Relaxed point defects in La2Mo2O9 (P1)

Each is one defect in a periodic cell, named by the atoms that it adds and removes. Nearby atoms may have rearranged, and its site needn't be the most stable one. Unless it was free, the lattice is the bulk crystal's, which may come from another functional.

O in place of one Mo atom (La8Mo7O37, charge +2, atomic moments summing to 1.7 μB), loosely relaxed in r2SCAN:
52
Lattice="-0.2969 -7.0054 -7.063 6.8238 -7.2536 0.1261 -7.2722 -7.1497 0.3874" pbc="T T T"
La -0.683 -14.387 -6.769
Mo 2.953 -15.591 -6.687
Mo -4.207 -15.696 -6.575
O 1.89 -9.42 -5.951
O 2.945 -12.153 -5.665
O 4.271 -15.085 -5.561
O -4.011 -12.386 -5.649
O 1.693 -16.134 -5.466
O -2.956 -15.303 -5.33
O -1.345 -12.455 -5.156
O 5.781 -12.308 -5.215
La -6.009 -11.014 -4.935
O 1.057 -6.484 -4.904
O 0.858 -13.645 -4.601
La 0.748 -11.157 -4.631
Mo 4.205 -12.283 -4.415
Mo -2.875 -12.101 -4.314
O -0.351 -8.938 -4.341
O -0.552 -16.144 -4.215
O -3.577 -10.521 -3.923
Mo 0.782 -7.718 -3.678
Mo 0.622 -14.97 -3.471
O 4.032 -10.842 -3.446
O -2.9 -6.283 -3.33
O 2.232 -8.56 -3.156
La 4.634 -8.517 -3.149
O -3.334 -13.233 -3.012
O -1.289 -11.141 -2.918
O -4.734 -8.261 -2.85
La -2.383 -8.718 -2.735
O 0.139 -3.842 -2.718
O 1.195 -11.668 -2.356
O -5.824 -11.45 -2.416
O -0.114 -7.124 -2.285
O -0.407 -14.329 -2.159
O 0.043 -2.612 -2.221
Mo -0.34 -11.325 -1.325
La -3.869 -5.445 -1.071
La 3.163 -5.352 -1.111
O 4.469 -7.622 -1.016
O -0.42 -9.657 -0.787
O -3.485 -9.995 -0.689
O -2.561 -7.488 -0.749
O -1.299 -5.138 -0.713
O -1.685 -12.309 -0.58
O 3.472 -10.135 -0.441
O 2.036 -7.336 -0.303
O -0.406 -4.249 -0.328
O -5.09 -7.439 -0.13
O 0.767 -4.906 0.011
O 0.733 -12.132 0.094
La 6.591 -7.142 0.076

O in place of one Mo atom (La8Mo7O37, charge +4), loosely relaxed in r2SCAN:
52
Lattice="-0.2969 -7.0054 -7.063 6.8238 -7.2536 0.1261 -7.2722 -7.1497 0.3874" pbc="T T T"
La -0.521 -7.25 -6.995
O 0.772 -11.365 -6.843
Mo 2.743 -15.681 -6.655
Mo -3.591 -15.988 -6.575
O 2.137 -8.783 -6.116
O 1.19 -16.262 -5.906
O -3.507 -12.187 -5.803
O 3.22 -11.959 -5.612
O -2.275 -16.255 -5.431
O 5.79 -12.694 -5.384
O -2.956 -8.384 -5.426
O -1.328 -13.319 -5.016
O -0.263 -8.542 -4.709
La 1.273 -10.752 -4.56
La -6.305 -10.968 -4.499
O -5.868 -13.346 -4.365
Mo 4.442 -12.164 -4.27
Mo -2.859 -11.975 -4.184
O -0.329 -13.417 -3.98
O -1.387 -10.947 -3.79
Mo 0.84 -7.511 -3.738
O -3.972 -10.644 -3.617
O 5.755 -10.949 -3.526
O -2.732 -6.315 -3.353
O 0.226 -15.651 -3.349
O 3.297 -11.001 -3.259
O 2.126 -8.618 -3.236
O 1.481 -15.259 -3.133
O -0.661 -14.344 -3.067
O -3.226 -13.272 -3.019
La -2.422 -8.823 -3.043
La 4.497 -8.958 -2.792
O 0.975 -11.82 -2.395
O 1.279 -4.551 -2.441
O -0.14 -7.155 -2.326
O -5.041 -8.173 -1.729
O -0.401 -2.318 -1.261
O -0.634 -9.683 -1.198
Mo 0.094 -4.037 -1.219
Mo -0.123 -11.392 -1.094
La 3.343 -5.445 -1.063
La -3.7 -5.245 -1.148
O -5.472 -7.063 -1.031
O -1.256 -5.133 -0.994
O -1.436 -12.542 -0.909
O -3.34 -10.242 -0.753
O 3.363 -10.027 -0.714
O 4.441 -7.634 -0.742
O -2.691 -7.578 -0.492
O 2.023 -7.176 -0.162
La -0.215 -7.597 0.158
O 0.914 -11.791 0.287

O in place of one Mo atom (La8Mo7O37, charge -2), loosely relaxed in r2SCAN:
52
Lattice="-0.2969 -7.0054 -7.063 6.8238 -7.2536 0.1261 -7.2722 -7.1497 0.3874" pbc="T T T"
Mo -4.186 -15.695 -6.596
La -0.702 -14.276 -6.635
O 1.955 -9.458 -5.954
O 1.93 -16.721 -5.784
O -2.416 -8.267 -5.781
O 3.04 -12.49 -5.632
O -3.944 -12.258 -5.576
O -2.956 -15.247 -5.366
O 5.697 -12.408 -5.398
O -1.315 -12.113 -5.249
O 0.982 -6.477 -4.899
La 0.912 -11.277 -4.707
La -6.28 -10.939 -4.566
O -0.743 -16.45 -4.455
O 0.499 -13.696 -4.538
Mo 4.263 -12.189 -4.358
Mo -2.805 -11.919 -4.257
O -0.097 -9.002 -4.135
O 1.309 -14.637 -3.914
O 3.488 -10.662 -3.855
O -3.654 -10.419 -3.696
Mo 0.892 -7.623 -3.574
O -2.856 -6.223 -3.285
O -0.981 -4.053 -3.15
O -3.04 -13.217 -3.091
O 2.477 -8.083 -3.035
La -2.243 -15.857 -2.932
O -1.282 -11.052 -2.9
La -2.265 -8.758 -2.677
O 1.471 -4.623 -2.576
O 1.128 -14.547 -2.375
O 1.197 -11.607 -2.329
O -0.099 -7.057 -2.207
O -0.228 -14.418 -2.025
Mo -0.047 -4.235 -1.5
Mo -0.295 -11.292 -1.253
La 3.181 -5.611 -1.129
O 4.547 -7.63 -1.041
La -3.867 -5.403 -1.001
O -0.073 -2.553 -1.01
O 3.637 -10.185 -0.916
O -0.468 -9.566 -0.83
O -2.609 -7.541 -0.78
O -1.434 -5.159 -0.788
O -3.521 -9.985 -0.744
O -1.671 -12.291 -0.632
O 2.071 -7.57 -0.199
O 0.994 -5.021 -0.078
O -5.072 -7.397 -0.011
La 6.568 -7.284 0.043
O 0.735 -11.996 0.141
Mo 3.351 -8.852 0.237

O in place of one Mo atom (La8Mo7O37, charge -1, atomic moments summing to 0.9 μB), loosely relaxed in r2SCAN:
52
Lattice="-0.2969 -7.0054 -7.063 6.8238 -7.2536 0.1261 -7.2722 -7.1497 0.3874" pbc="T T T"
La -0.784 -14.281 -6.693
Mo -4.213 -15.68 -6.598
O 1.879 -9.397 -5.964
O 1.981 -16.739 -5.791
O -2.407 -8.227 -5.771
O 2.962 -12.497 -5.603
O -3.905 -12.266 -5.552
O -2.977 -15.262 -5.378
O 5.631 -12.359 -5.431
O -1.27 -12.271 -5.202
O 0.94 -6.433 -4.889
La 0.871 -11.204 -4.737
La -6.29 -10.887 -4.552
O -0.724 -16.378 -4.38
O 0.563 -13.835 -4.421
Mo 4.216 -12.183 -4.357
Mo -2.772 -11.966 -4.218
O -0.108 -8.953 -4.131
O 1.49 -14.591 -3.976
O 3.434 -10.652 -3.866
O -3.645 -10.464 -3.659
Mo 0.884 -7.578 -3.561
O -2.871 -6.217 -3.278
La 4.954 -8.792 -3.245
O -3.033 -13.251 -3.057
O -1.035 -4.049 -3.137
O -1.243 -11.043 -2.959
O 2.466 -8.061 -3.042
La -2.262 -8.777 -2.699
O 1.449 -4.6 -2.559
O 1.051 -15.021 -2.398
O 1.211 -11.703 -2.361
O -0.093 -14.452 -2.168
O -0.092 -7.021 -2.186
Mo -0.059 -4.194 -1.507
Mo -0.249 -11.299 -1.274
La 3.18 -5.56 -1.106
O -0.115 -2.484 -1.081
O 3.652 -10.103 -0.978
O 4.567 -7.594 -1.028
La -3.817 -5.35 -0.957
O -0.46 -9.57 -0.874
O -2.609 -7.544 -0.798
O -1.434 -5.128 -0.761
O -1.598 -12.364 -0.734
O -3.533 -10.001 -0.709
O 2.072 -7.537 -0.15
O 0.981 -4.942 -0.064
O -5.069 -7.355 -0.043
O 0.759 -11.931 0.148
La 6.565 -7.268 0.117
Mo 3.358 -8.818 0.233

O in place of one Mo atom (La8Mo7O37, charge +1, atomic moments summing to 0.9 μB), loosely relaxed in r2SCAN:
52
Lattice="-0.2969 -7.0054 -7.063 6.8238 -7.2536 0.1261 -7.2722 -7.1497 0.3874" pbc="T T T"
La 6.364 -14.31 -6.838
Mo 2.947 -15.782 -6.665
O 1.909 -9.263 -5.974
O 1.793 -16.669 -5.655
O 3.036 -12.355 -5.646
O -3.828 -12.331 -5.589
O -2.57 -8.237 -5.559
O -2.8 -15.383 -5.549
O 5.733 -12.259 -5.419
O -1.162 -12.442 -5.131
O 1.05 -6.442 -4.893
La 0.944 -11.124 -4.828
La -6.131 -11.072 -4.528
Mo 4.28 -12.049 -4.381
O 0.966 -13.987 -4.294
O -0.554 -15.845 -4.186
Mo -2.711 -12.091 -4.214
O -0.126 -8.943 -4.211
O 3.481 -10.527 -3.878
O -3.636 -10.609 -3.672
Mo 0.882 -7.607 -3.57
O 1.459 -14.619 -3.355
O 0.279 -16.046 -3.165
O 3.984 -13.328 -3.194
O -3.099 -13.355 -3.067
O 5.85 -11.099 -3.067
O -1.248 -11.096 -2.96
La -2.295 -8.796 -2.871
O 2.402 -8.114 -2.901
La 4.788 -8.747 -2.833
O 1.42 -4.593 -2.573
O 1.338 -11.555 -2.423
O -0.132 -7.012 -2.268
O -0.719 -13.418 -1.588
Mo -0.055 -4.099 -1.509
Mo -0.12 -11.294 -1.381
La 3.128 -5.555 -1.091
O -0.363 -9.58 -0.983
La -3.799 -5.37 -0.992
O -0.196 -2.391 -1.049
O -2.598 -7.561 -0.931
O -1.586 -12.53 -0.771
O 3.579 -10.063 -0.816
O 4.463 -7.592 -0.83
O -1.404 -5.081 -0.835
O -3.525 -10.059 -0.738
O -5.04 -7.38 -0.214
O 1.004 -4.774 -0.076
O 1.986 -7.474 -0.037
O 0.748 -11.89 0.121
La -0.538 -7.269 0.257
Mo -3.85 -8.69 0.373

O in place of one Mo atom (La8Mo7O37, charge +3, atomic moments summing to 0.8 μB), loosely relaxed in r2SCAN:
52
Lattice="-0.2969 -7.0054 -7.063 6.8238 -7.2536 0.1261 -7.2722 -7.1497 0.3874" pbc="T T T"
La -0.421 -7.487 -6.75
Mo 2.866 -15.792 -6.544
O 1.743 -9.184 -6.112
O 3.081 -12.328 -5.718
O -2.827 -15.442 -5.629
O -3.782 -12.509 -5.614
O 1.699 -16.608 -5.479
O 5.771 -12.446 -5.496
O -2.594 -8.349 -5.454
O -1.099 -12.418 -5.081
La 1.064 -11.081 -4.929
O 1.099 -6.567 -4.878
La -6.089 -11.281 -4.605
Mo 4.352 -12.065 -4.446
O 1.214 -13.87 -4.291
Mo -2.7 -12.208 -4.227
O -0.127 -8.958 -4.149
O -0.455 -15.532 -3.96
O 3.465 -10.543 -3.956
O -3.656 -10.76 -3.699
Mo 0.842 -7.604 -3.473
O 1.743 -14.403 -3.33
O 4.01 -13.304 -3.255
O 5.887 -11.11 -3.227
O 0.324 -15.886 -3.059
O -2.979 -13.495 -3.058
La -2.386 -8.856 -2.915
O -1.324 -11.15 -2.824
La 4.595 -8.889 -2.676
O 2.339 -8.026 -2.687
O 1.424 -4.684 -2.646
O 1.337 -11.402 -2.471
O -0.24 -6.896 -2.299
Mo -0.056 -4.176 -1.609
O -0.662 -13.448 -1.42
Mo -0.076 -11.104 -1.417
O -0.21 -2.452 -1.181
O -0.301 -9.388 -1.091
La 3.124 -5.639 -1.095
O -2.692 -7.552 -0.987
La -3.877 -5.384 -1.042
O -1.478 -5.035 -0.93
O -1.458 -12.568 -0.791
O -3.57 -10.061 -0.785
O 3.428 -10.064 -0.723
O 4.476 -7.647 -0.691
O -5.118 -7.35 -0.27
O 0.956 -4.834 -0.165
O 0.76 -11.729 0.079
O 1.963 -7.458 0.079
La -0.633 -7.167 0.183
Mo -3.88 -8.672 0.292

O in place of one Mo atom (La8Mo7O37, charge -4), loosely relaxed in r2SCAN:
52
Lattice="-0.2969 -7.0054 -7.063 6.8238 -7.2536 0.1261 -7.2722 -7.1497 0.3874" pbc="T T T"
La -0.546 -7.258 -7.016
Mo 2.911 -15.829 -6.699
Mo -4.177 -15.59 -6.666
O 1.715 -9.279 -6.257
O 3.268 -12.178 -5.747
O -2.521 -8.31 -5.672
O 1.916 -16.78 -5.583
O -3.89 -12.32 -5.497
O -3.052 -15.446 -5.29
O 5.76 -12.756 -5.337
O -1.277 -12.034 -5.173
O 1.124 -6.698 -5.212
La 1.024 -11.065 -4.841
O 0.781 -13.585 -4.566
La -6.205 -11.355 -4.542
Mo 4.381 -12.079 -4.307
O -0.107 -8.762 -4.151
O -0.269 -16.144 -4.135
Mo -2.754 -12.014 -4.135
O 3.245 -10.676 -3.747
O 5.722 -10.988 -3.632
O -3.745 -10.671 -3.457
Mo 0.945 -7.325 -3.526
Mo 0.642 -14.853 -3.356
O -2.873 -6.092 -3.266
O -2.852 -13.416 -3.084
O 2.347 -8.177 -2.952
O 1.554 -5.543 -2.997
O -1.315 -11.001 -2.855
La 4.658 -8.898 -2.931
O -4.617 -8.129 -2.926
La -2.178 -8.693 -2.716
O 1.106 -11.854 -2.318
O -0.356 -7.107 -2.238
O -0.411 -14.434 -1.996
Mo -0.287 -11.298 -1.208
O -0.751 -2.338 -1.212
La 3.136 -5.505 -1.062
La -3.82 -5.278 -0.981
O 3.347 -10.048 -0.942
O 4.37 -7.566 -0.89
O -0.433 -9.576 -0.82
O -1.494 -4.669 -0.805
O -3.448 -9.912 -0.735
O -2.574 -7.378 -0.691
O -0.422 -3.646 -0.67
O -1.603 -12.324 -0.568
O -5.057 -7.293 -0.246
O 1.958 -7.582 -0.047
La -0.342 -6.708 0.14
O 0.817 -11.849 0.219
O 1.234 -5.102 0.154

O in place of one Mo atom (La8Mo7O37, charge -3, atomic moments summing to 0.9 μB), loosely relaxed in r2SCAN:
52
Lattice="-0.2969 -7.0054 -7.063 6.8238 -7.2536 0.1261 -7.2722 -7.1497 0.3874" pbc="T T T"
La 6.325 -14.396 -6.902
Mo 2.998 -15.885 -6.696
Mo -4.19 -15.603 -6.667
O 1.667 -9.27 -6.295
O 3.247 -12.17 -5.754
O 1.994 -16.899 -5.654
O -2.448 -8.373 -5.668
O -3.936 -12.34 -5.494
O -3.096 -15.481 -5.264
O 5.739 -12.777 -5.287
O -1.326 -12.02 -5.243
O 1.134 -6.696 -5.185
La 0.991 -11.042 -4.849
La -6.218 -11.344 -4.56
O 0.747 -13.515 -4.521
O -0.205 -16.102 -4.29
Mo 4.345 -12.026 -4.306
Mo -2.778 -12.005 -4.161
O -0.063 -8.756 -4.075
O 3.189 -10.624 -3.77
O 5.691 -10.885 -3.715
O -3.727 -10.653 -3.472
Mo 0.942 -7.279 -3.479
Mo 0.654 -14.856 -3.393
O -2.854 -13.396 -3.091
O 3.946 -13.254 -3.079
La 4.624 -8.854 -2.978
O -4.591 -8.115 -2.997
O 1.508 -5.478 -2.987
O -1.296 -11.009 -2.874
O 2.357 -8.075 -2.845
La -2.164 -8.676 -2.705
O 1.098 -11.854 -2.289
O -0.367 -7.081 -2.184
O -0.424 -14.576 -2.01
Mo -0.327 -11.304 -1.225
O -0.516 -2.511 -1.231
La 3.109 -5.556 -1.063
O 3.493 -10.095 -0.959
O -1.331 -4.634 -1.009
O 4.442 -7.64 -0.89
La -3.901 -5.313 -0.95
O -0.434 -9.59 -0.791
O -3.43 -9.905 -0.737
O -1.648 -12.344 -0.606
O -2.575 -7.355 -0.638
O -0.769 -3.56 -0.401
O -5.075 -7.298 -0.276
O 2.04 -7.604 0.045
O 1.175 -5.09 0.107
O 0.741 -11.946 0.225
La -0.278 -6.803 0.202

O in place of one Mo atom (La8Mo7O37, charge +4), loosely relaxed in HSE06:
52
Lattice="-0.2969 -7.0054 -7.063 6.8238 -7.2536 0.1261 -7.2722 -7.1497 0.3874" pbc="T T T"
La 6.134 -14.519 -6.809
O 0.728 -11.369 -6.824
Mo -3.566 -16.029 -6.657
Mo 2.697 -15.671 -6.662
O 2.28 -8.89 -6.048
O 1.21 -16.228 -5.849
O -3.464 -12.253 -5.809
O -2.165 -16.277 -5.647
O 3.231 -12.01 -5.593
O -2.936 -8.321 -5.492
O 5.809 -12.69 -5.319
O -1.319 -13.342 -5.063
O -0.239 -8.545 -4.713
La -6.33 -10.979 -4.487
La 1.279 -10.793 -4.546
O -0.145 -13.522 -4.363
O -5.835 -13.344 -4.299
Mo 4.433 -12.16 -4.258
Mo -2.839 -11.995 -4.205
O -1.368 -10.981 -3.857
O -3.938 -10.653 -3.693
Mo 0.861 -7.523 -3.739
O 5.718 -10.876 -3.591
O -2.715 -6.3 -3.355
O 0.391 -15.477 -3.283
O -0.445 -14.41 -3.211
O 3.291 -11.027 -3.238
O 2.126 -8.621 -3.229
La -2.378 -8.847 -3.148
O -3.19 -13.258 -3.028
La 4.467 -8.98 -2.763
O 1.65 -15.137 -2.645
O 0.921 -11.883 -2.393
O -0.122 -7.154 -2.358
O 1.241 -4.492 -2.421
O -5.292 -8.135 -1.419
O -0.637 -9.711 -1.296
Mo 0.066 -4.032 -1.19
O -0.47 -2.344 -1.229
Mo -0.148 -11.402 -1.1
La 3.309 -5.448 -1.093
La -3.738 -5.26 -1.124
O -1.278 -5.119 -1.027
O -1.471 -12.506 -0.821
O -3.375 -10.263 -0.824
O 4.375 -7.63 -0.793
O -5.618 -6.936 -0.759
O 3.304 -10.015 -0.69
O -2.744 -7.599 -0.572
O 1.991 -7.202 -0.206
La -0.255 -7.624 0.116
O 0.906 -11.659 0.273

O in place of one Mo atom (La8Mo7O37, charge +3, atomic moments summing to 0.8 μB), loosely relaxed in HSE06:
52
Lattice="-0.2969 -7.0054 -7.063 6.8238 -7.2536 0.1261 -7.2722 -7.1497 0.3874" pbc="T T T"
La -0.456 -7.491 -6.748
Mo 2.854 -15.796 -6.511
O 1.768 -9.194 -6.127
O -2.833 -15.414 -5.7
O 3.102 -12.294 -5.736
O -3.785 -12.515 -5.598
O 1.709 -16.615 -5.463
O 5.787 -12.389 -5.485
O -2.618 -8.334 -5.436
O -1.112 -12.431 -5.081
La 1.084 -11.079 -4.965
O 1.059 -6.593 -4.876
La -6.068 -11.319 -4.611
Mo 4.361 -12.019 -4.466
O 1.241 -13.806 -4.186
Mo -2.698 -12.229 -4.23
O -0.115 -8.991 -4.163
O 3.487 -10.51 -3.975
O -0.466 -15.588 -3.895
O -3.63 -10.783 -3.708
Mo 0.834 -7.641 -3.489
O 1.794 -14.325 -3.253
O 4.045 -13.232 -3.284
O 5.899 -11.081 -3.209
O -2.979 -13.496 -3.068
O 0.291 -15.958 -3.016
La -2.379 -8.891 -2.913
O -1.316 -11.162 -2.815
O 2.327 -8.028 -2.708
La 4.565 -8.908 -2.62
O 1.408 -4.684 -2.641
O 1.336 -11.361 -2.477
O -0.242 -6.951 -2.329
Mo -0.055 -4.169 -1.614
O -0.661 -13.482 -1.424
Mo -0.07 -11.099 -1.43
O -0.32 -9.409 -1.082
La 3.122 -5.66 -1.083
O -0.21 -2.471 -1.148
O -2.714 -7.528 -1.031
La -3.883 -5.382 -1.04
O -1.469 -5.035 -0.975
O -1.417 -12.595 -0.82
O -3.6 -10.011 -0.825
O 3.422 -10.054 -0.686
O 4.477 -7.647 -0.671
O -5.117 -7.34 -0.256
O 0.945 -4.859 -0.183
O 0.759 -11.727 0.05
O 1.975 -7.478 0.096
La -0.669 -7.152 0.136
Mo -3.898 -8.654 0.269

O in place of one Mo atom (La8Mo7O37, charge +2), loosely relaxed in HSE06:
52
Lattice="-0.2969 -7.0054 -7.063 6.8238 -7.2536 0.1261 -7.2722 -7.1497 0.3874" pbc="T T T"
La 6.393 -14.274 -6.858
Mo 2.862 -15.789 -6.558
O 1.987 -9.244 -5.971
O 3.087 -12.268 -5.665
O 1.676 -16.667 -5.585
O -2.727 -15.387 -5.643
O -3.809 -12.406 -5.596
O 5.758 -12.276 -5.405
O -2.705 -8.306 -5.447
O -1.15 -12.454 -5.132
La 1.007 -11.102 -4.872
O 1.04 -6.53 -4.904
La -6.095 -11.24 -4.568
O 0.994 -13.943 -4.409
Mo 4.311 -11.994 -4.383
Mo -2.706 -12.166 -4.225
O -0.103 -9.015 -4.181
O -0.357 -15.639 -4.012
O 3.464 -10.519 -3.832
O -3.631 -10.706 -3.694
Mo 0.853 -7.653 -3.562
O 1.487 -14.461 -3.435
O 3.993 -13.251 -3.232
O 0.51 -15.719 -3.122
O -3.084 -13.422 -3.09
O 5.899 -11.007 -3.14
O -1.281 -11.17 -2.922
La -2.285 -8.914 -2.853
O 2.341 -8.087 -2.81
La 4.65 -8.8 -2.673
O 1.402 -4.622 -2.597
O 1.304 -11.601 -2.436
O -0.194 -7.05 -2.323
O -0.76 -13.484 -1.593
Mo -0.035 -4.055 -1.555
Mo -0.135 -11.343 -1.4
La 3.129 -5.555 -1.061
O -0.186 -2.344 -1.139
O -0.348 -9.652 -1.002
O -2.615 -7.554 -0.994
La -3.816 -5.377 -1.01
O -1.395 -5.016 -0.942
O -1.584 -12.593 -0.785
O -3.531 -10.041 -0.765
O 3.489 -10.046 -0.728
O 4.387 -7.605 -0.715
O -5.015 -7.398 -0.228
O 1 -4.694 -0.123
O 0.726 -11.982 0.092
O 1.943 -7.438 0.118
La -0.602 -7.212 0.174
Mo -3.818 -8.685 0.347

O in place of one Mo atom (La8Mo7O37, charge +1, atomic moments summing to 0.8 μB), loosely relaxed in HSE06:
52
Lattice="-0.2969 -7.0054 -7.063 6.8238 -7.2536 0.1261 -7.2722 -7.1497 0.3874" pbc="T T T"
La 6.357 -14.24 -6.85
Mo 2.936 -15.777 -6.64
O 1.935 -9.287 -6.039
O -2.821 -15.353 -5.658
O 3.036 -12.318 -5.651
O 1.824 -16.686 -5.639
O -3.753 -12.364 -5.593
O -2.597 -8.226 -5.543
O 5.737 -12.226 -5.39
O -1.125 -12.511 -5.081
La 0.926 -11.107 -4.875
O 1.044 -6.437 -4.884
La -6.109 -11.071 -4.494
Mo 4.272 -12.007 -4.397
O -0.654 -16.08 -4.219
O 1.176 -13.966 -4.189
Mo -2.684 -12.132 -4.207
O -0.101 -8.934 -4.228
O 3.516 -10.48 -3.912
O -3.609 -10.655 -3.692
Mo 0.88 -7.601 -3.58
O 1.653 -14.506 -3.22
O 3.977 -13.25 -3.212
O 0.078 -16.225 -3.117
O -3.102 -13.367 -3.068
O 5.799 -11.156 -2.98
O -1.239 -11.096 -2.974
La -2.295 -8.842 -2.894
O 2.384 -8.093 -2.91
La 4.764 -8.76 -2.757
O 1.402 -4.569 -2.532
O 1.334 -11.525 -2.44
O -0.134 -7.007 -2.301
O -0.726 -13.378 -1.583
Mo -0.08 -4.105 -1.499
Mo -0.105 -11.28 -1.401
La 3.114 -5.555 -1.067
O -0.349 -9.585 -1.021
O -2.637 -7.55 -1.02
La -3.794 -5.367 -0.999
O -0.195 -2.432 -0.994
O -1.583 -12.485 -0.782
O -3.543 -10.026 -0.798
O 3.575 -10.027 -0.807
O 4.466 -7.572 -0.799
O -1.419 -5.083 -0.792
O -5.055 -7.354 -0.211
O 0.976 -4.845 -0.074
O 1.993 -7.495 -0.015
O 0.746 -11.869 0.09
La -0.595 -7.217 0.179
Mo -3.868 -8.676 0.314

O in place of one Mo atom (La8Mo7O37), loosely relaxed in HSE06:
52
Lattice="-0.2969 -7.0054 -7.063 6.8238 -7.2536 0.1261 -7.2722 -7.1497 0.3874" pbc="T T T"
La 6.305 -14.34 -6.852
Mo 3.028 -15.864 -6.765
Mo -4.178 -15.695 -6.575
La -0.673 -14.233 -6.648
O 1.891 -9.373 -5.979
O 1.964 -16.803 -5.762
O -2.451 -8.262 -5.752
O 3.032 -12.454 -5.6
O -4 -12.271 -5.459
O 5.698 -12.269 -5.377
O -2.957 -15.331 -5.345
O -1.36 -12.124 -5.241
O 0.918 -6.484 -4.861
La 0.885 -11.267 -4.774
O -0.552 -16.065 -4.464
O 0.454 -13.672 -4.45
La -6.172 -11.032 -4.51
Mo 4.253 -12.102 -4.365
Mo -2.803 -11.962 -4.193
O -0.093 -9.015 -4.116
O 1.254 -14.671 -3.957
O 3.526 -10.565 -3.899
O -3.616 -10.474 -3.614
Mo 0.876 -7.65 -3.552
O 0.367 -15.711 -3.435
O -2.824 -6.077 -3.256
O -3.06 -13.251 -3.055
O 5.929 -11.056 -3.055
La 4.824 -8.7 -3.042
O 2.449 -8.088 -3.004
O -1.235 -11.113 -2.834
La -2.192 -8.83 -2.572
O 1.456 -4.605 -2.559
O 1.363 -11.535 -2.33
O -0.077 -7.1 -2.198
O -0.719 -13.351 -1.53
Mo -0.023 -4.108 -1.515
Mo -0.092 -11.31 -1.319
La 3.14 -5.624 -1.084
O 4.501 -7.637 -0.985
O -0.076 -2.433 -1.024
O 3.658 -10.107 -0.923
O -0.356 -9.612 -0.874
La -3.763 -5.385 -0.898
O -1.379 -5.056 -0.884
O -1.582 -12.525 -0.686
O -3.448 -10.004 -0.653
O -2.547 -7.521 -0.74
O 2.056 -7.569 -0.094
O -5.032 -7.406 -0.141
O 1.002 -4.907 -0.077
O 0.741 -11.914 0.179

O in place of one Mo atom (La8Mo7O37, charge -1, atomic moments summing to 0.9 μB), loosely relaxed in HSE06:
52
Lattice="-0.2969 -7.0054 -7.063 6.8238 -7.2536 0.1261 -7.2722 -7.1497 0.3874" pbc="T T T"
La -0.791 -14.231 -6.708
Mo -4.21 -15.684 -6.596
O 1.922 -9.424 -5.979
O 2.003 -16.744 -5.801
O -2.401 -8.222 -5.822
O 2.975 -12.499 -5.588
O -3.886 -12.255 -5.535
O -2.979 -15.278 -5.387
O 5.624 -12.369 -5.412
O -1.28 -12.22 -5.197
O 0.906 -6.454 -4.886
La 0.865 -11.219 -4.725
La -6.307 -10.908 -4.548
O 0.496 -13.791 -4.419
Mo 4.215 -12.196 -4.355
O -0.738 -16.424 -4.341
Mo -2.77 -11.927 -4.214
O -0.086 -8.976 -4.136
O 1.427 -14.541 -3.969
O 3.45 -10.676 -3.861
O -3.606 -10.431 -3.665
Mo 0.873 -7.597 -3.575
La 4.918 -8.812 -3.258
O -2.871 -6.207 -3.281
O -3.053 -13.189 -3.059
O 2.456 -8.047 -3.084
O -1.013 -4.06 -3.127
O -1.224 -11.041 -2.927
La -2.217 -8.799 -2.645
O 1.449 -4.604 -2.552
O 1.001 -14.977 -2.482
O 1.205 -11.696 -2.326
O -0.133 -14.462 -2.192
O -0.088 -7.072 -2.193
Mo -0.047 -4.201 -1.509
Mo -0.238 -11.294 -1.251
La 3.182 -5.583 -1.103
O -0.084 -2.521 -1.072
O 3.655 -10.105 -0.974
O 4.565 -7.595 -1.049
La -3.805 -5.343 -0.931
O -0.453 -9.583 -0.845
O -2.601 -7.522 -0.779
O -1.418 -5.122 -0.771
O -1.585 -12.346 -0.72
O -3.515 -9.97 -0.713
O 2.095 -7.555 -0.166
O -5.071 -7.383 -0.063
O 0.985 -4.963 -0.071
La 6.539 -7.253 0.098
O 0.754 -11.939 0.157
Mo 3.36 -8.827 0.223

O in place of one Mo atom (La8Mo7O37, charge -2), loosely relaxed in HSE06:
52
Lattice="-0.2969 -7.0054 -7.063 6.8238 -7.2536 0.1261 -7.2722 -7.1497 0.3874" pbc="T T T"
Mo -4.181 -15.703 -6.59
La -0.701 -14.261 -6.646
O 1.999 -9.494 -5.971
O 1.971 -16.738 -5.799
O -2.411 -8.252 -5.826
O 3.031 -12.485 -5.607
O -3.946 -12.244 -5.55
O -2.958 -15.244 -5.385
O 5.675 -12.384 -5.387
O -1.334 -12.087 -5.242
O 0.931 -6.497 -4.885
La 0.896 -11.289 -4.71
La -6.298 -10.935 -4.567
O -0.743 -16.461 -4.463
O 0.427 -13.696 -4.508
Mo 4.255 -12.178 -4.356
Mo -2.809 -11.903 -4.251
O -0.069 -9.028 -4.135
O 1.265 -14.611 -3.89
O 3.51 -10.661 -3.854
O -3.631 -10.412 -3.685
Mo 0.888 -7.645 -3.582
O -2.858 -6.196 -3.286
O -3.043 -13.187 -3.098
O 2.479 -8.071 -3.085
O -0.969 -4.033 -3.135
La -2.246 -15.869 -2.933
O -1.271 -11.055 -2.883
La -2.235 -8.775 -2.639
O 1.461 -4.62 -2.555
O 1.119 -14.511 -2.415
O 1.189 -11.604 -2.32
O -0.08 -7.107 -2.207
O -0.228 -14.455 -2.031
Mo -0.05 -4.235 -1.498
Mo -0.292 -11.293 -1.253
O 4.549 -7.616 -1.066
La 3.177 -5.615 -1.118
La -3.861 -5.406 -0.979
O -0.073 -2.581 -0.99
O 3.65 -10.158 -0.932
O -0.458 -9.593 -0.809
O -2.611 -7.529 -0.786
O -1.426 -5.158 -0.806
O -3.502 -9.962 -0.748
O -1.662 -12.286 -0.643
O 2.089 -7.578 -0.186
O 0.983 -5.04 -0.078
O -5.061 -7.419 -0.002
La 6.556 -7.246 0.024
O 0.726 -12.025 0.125
Mo 3.357 -8.856 0.226
